Relaxed structures: P21/m HfS3(001) on F-43m GaAs(110)

4 cells of HfS3(001) on 3 of GaAs(110), with [010] along [1-1-2]; the film is strained by −3.6% and −4.0% in the plane and +2.6% along its normal. The learned potential PET-MAD placed the film on the substrate, for up to three pairs of terminations. DFT then relaxed up to 6 Å on each side of the interface, with the rest of the substrate held and the rest of the film rigid, and the same atoms of each slab alone.

The interface (36 As, 36 Ga, 24 Hf and 72 S atoms), relaxed in r2SCAN+rVV10:
168
Lattice="3.9949 5.6497 0 -7.9899 5.6497 0 0 0 64" pbc="T T F"
As -0.008 1.229 7.013
As -4.003 6.878 7.013
As -0.008 6.878 7.013
Ga -2.005 2.421 7.682
Ga -6 8.071 7.682
Ga -2.005 8.071 7.682
Ga -0.001 0.015 9.166
Ga -3.996 5.665 9.166
Ga -0.001 5.665 9.166
As -5.995 4.246 9.266
As -2 4.246 9.266
As 1.995 4.246 9.266
As -0.001 1.387 11.232
As -3.996 7.037 11.232
As -0.001 7.037 11.232
Ga -1.998 2.811 11.263
Ga -5.993 8.46 11.263
Ga -1.998 8.46 11.263
Ga 0 0 13.245
As -5.992 4.237 13.245
As -1.998 4.237 13.245
As 1.998 4.237 13.245
Ga -3.995 5.65 13.245
Ga 0 5.65 13.245
As 0 1.412 15.243
Ga -1.998 2.825 15.243
Ga 1.998 2.825 15.243
As -3.995 7.062 15.243
As 0 7.062 15.243
Ga -1.998 8.475 15.243
Ga 0 0 17.24
As -5.992 4.237 17.24
As -1.998 4.237 17.24
As 1.998 4.237 17.24
Ga -3.995 5.65 17.24
Ga 0 5.65 17.24
As 0 1.412 19.238
Ga -1.998 2.825 19.238
Ga 1.998 2.825 19.238
As -3.995 7.062 19.238
As 0 7.062 19.238
Ga -1.998 8.475 19.238
Ga 0 0 21.235
As -5.992 4.237 21.235
As -1.998 4.237 21.235
As 1.998 4.237 21.235
Ga -3.995 5.65 21.235
Ga 0 5.65 21.235
As 0 1.412 23.233
Ga -1.998 2.825 23.233
Ga 1.998 2.825 23.233
As -3.995 7.062 23.233
As 0 7.062 23.233
Ga -1.998 8.475 23.233
As -2.001 4.221 25.243
As 1.993 4.217 25.249
Ga -3.999 5.644 25.218
Ga -0.002 5.644 25.218
As -2.001 9.867 25.249
Ga -3.997 11.29 25.216
As -0.005 1.425 27.218
As -4.001 7.083 27.217
As -0.002 7.077 27.22
Ga -1.999 2.849 27.291
Ga 1.99 2.853 27.308
Ga -2 8.499 27.306
Ga -3.999 5.262 28.804
Ga 0.002 5.263 28.82
Ga -4.007 10.905 28.811
As -2.003 4.057 29.435
As -2.002 9.715 29.449
As 1.99 4.045 29.469
S 0.117 6.425 32.543
S -0.337 2.525 32.558
S -4.307 5.33 32.573
S -3.887 9.263 32.59
S -6.014 6.522 32.723
S -2.19 8.064 32.743
S -2.032 3.71 32.796
S 1.82 5.243 32.77
Hf -6.098 4.468 34.25
Hf -2.102 1.651 34.262
Hf -0.104 4.471 34.257
Hf -4.102 7.297 34.252
S -0.103 0.236 35.213
S -4.103 3.057 35.214
S 1.891 3.057 35.212
S -2.102 5.887 35.214
S -1.098 3.057 36.167
S -5.096 5.881 36.157
S 0.889 5.888 36.163
S -3.106 8.711 36.159
Hf 0.893 1.646 37.117
Hf -3.102 4.471 37.117
Hf 2.89 4.471 37.117
Hf -1.105 7.296 37.117
S -0.95 0.85 38.703
S -3.265 2.457 38.715
S -4.945 3.675 38.703
S 1.048 3.675 38.703
S -7.26 5.282 38.715
S -1.268 5.282 38.715
S -2.947 6.5 38.703
S -5.263 8.107 38.715
S -1.197 3.106 41.829
S -2.878 4.32 41.833
S -5.192 5.931 41.829
S 0.8 5.931 41.829
S -6.873 7.145 41.833
S -0.88 7.145 41.833
S -3.194 8.756 41.829
S -4.875 9.97 41.833
Hf -3.034 2.299 43.425
Hf -7.029 5.124 43.425
Hf -1.036 5.124 43.425
Hf -5.031 7.949 43.425
S -1.033 0.888 44.369
S -5.028 3.713 44.369
S 0.965 3.713 44.369
S -3.03 6.538 44.369
S -2.031 3.709 45.321
S -6.025 6.534 45.321
S -0.033 6.534 45.321
S -4.028 9.359 45.321
Hf -0.031 2.299 46.267
Hf -4.026 5.124 46.267
Hf 1.967 5.124 46.267
Hf -2.028 7.949 46.267
S -0.194 0.285 47.865
S -1.874 1.503 47.853
S -4.189 3.11 47.865
S 1.803 3.11 47.865
S -5.869 4.328 47.853
S 0.124 4.328 47.853
S -2.192 5.935 47.865
S -3.871 7.153 47.853
S 0.193 2.148 50.983
S -2.121 3.76 50.979
S -3.802 4.973 50.983
S 2.191 4.973 50.983
S -6.116 6.585 50.979
S -0.123 6.585 50.979
S -1.804 7.798 50.983
S -4.118 9.409 50.979
Hf 0.037 0.127 52.575
Hf -3.958 2.952 52.575
Hf 2.035 2.952 52.575
Hf -1.96 5.777 52.575
S -1.959 1.539 53.511
S -5.954 4.364 53.511
S 0.039 4.364 53.511
S -3.956 7.189 53.511
S 1.037 1.539 54.461
S -2.958 4.364 54.461
S 3.034 4.364 54.461
S -0.961 7.188 54.461
Hf -0.961 2.953 55.402
Hf -4.955 5.778 55.402
Hf 1.037 5.778 55.402
Hf -2.958 8.603 55.402
S -1.122 0.943 57.001
S -2.81 2.149 56.983
S -5.117 3.768 57.001
S 0.875 3.768 57.001
S -6.805 4.974 56.983
S -0.812 4.974 56.983
S -3.12 6.593 57.001
S -4.807 7.799 56.983

The strained slab of P21/m HfS3(001) alone (24 Hf and 72 S atoms), relaxed in r2SCAN+rVV10:
96
Lattice="3.9949 5.6497 0 -7.9899 5.6497 0 0 0 38.4" pbc="T T F"
S -0.261 2.46 7.022
S -1.962 3.663 7.032
S -4.255 5.284 7.022
S 1.736 5.285 7.021
S -5.957 6.488 7.032
S 0.034 6.488 7.033
S -2.258 8.11 7.021
S -3.96 9.313 7.033
Hf -2.106 1.646 8.617
Hf -6.101 4.471 8.618
Hf -0.109 4.471 8.618
Hf -4.104 7.296 8.618
S -0.109 0.234 9.57
S -4.104 3.058 9.57
S 1.888 3.058 9.57
S -2.106 5.883 9.57
S -1.107 3.058 10.522
S -5.102 5.883 10.522
S 0.89 5.883 10.522
S -3.105 8.708 10.522
Hf 0.89 1.645 11.473
Hf -3.105 4.47 11.473
Hf 2.887 4.47 11.473
Hf -1.108 7.295 11.473
S -0.953 0.849 13.058
S -3.268 2.456 13.071
S -4.948 3.674 13.058
S 1.044 3.674 13.058
S -7.263 5.28 13.071
S -1.271 5.28 13.071
S -2.95 6.498 13.058
S -5.266 8.105 13.071
S -1.2 3.105 16.185
S -2.881 4.319 16.189
S -5.195 5.93 16.185
S 0.797 5.93 16.185
S -6.876 7.144 16.189
S -0.883 7.144 16.189
S -3.198 8.755 16.185
S -4.878 9.969 16.189
Hf -3.037 2.298 17.78
Hf -7.032 5.123 17.78
Hf -1.04 5.123 17.78
Hf -5.035 7.947 17.78
S -1.036 0.887 18.724
S -5.031 3.712 18.724
S 0.961 3.712 18.724
S -3.033 6.537 18.724
S -2.034 3.708 19.676
S -6.029 6.533 19.676
S -0.036 6.533 19.676
S -4.031 9.358 19.676
Hf -0.034 2.298 20.623
Hf -4.029 5.123 20.623
Hf 1.963 5.123 20.623
Hf -2.032 7.948 20.623
S -0.197 0.284 22.221
S -1.877 1.502 22.208
S -4.192 3.109 22.221
S 1.8 3.109 22.221
S -5.872 4.327 22.208
S 0.12 4.327 22.208
S -2.195 5.934 22.221
S -3.874 7.152 22.208
S 0.19 2.147 25.339
S -2.124 3.759 25.335
S -3.805 4.972 25.339
S 2.188 4.972 25.339
S -6.119 6.583 25.335
S -0.127 6.583 25.335
S -1.807 7.797 25.339
S -4.122 9.408 25.335
Hf 0.034 0.126 26.93
Hf -3.961 2.951 26.93
Hf 2.031 2.951 26.93
Hf -1.964 5.776 26.93
S -1.962 1.538 27.867
S -5.957 4.363 27.867
S 0.035 4.363 27.867
S -3.96 7.187 27.867
S 1.033 1.538 28.817
S -2.962 4.362 28.817
S 3.031 4.362 28.817
S -0.964 7.187 28.817
Hf -0.964 2.952 29.757
Hf -4.959 5.777 29.757
Hf 1.034 5.777 29.757
Hf -2.961 8.601 29.757
S -2.813 2.148 31.339
S -6.808 4.973 31.339
S -0.816 4.973 31.339
S -4.811 7.798 31.339
S -1.126 0.942 31.356
S -5.12 3.767 31.356
S 0.872 3.767 31.356
S -3.123 6.592 31.356
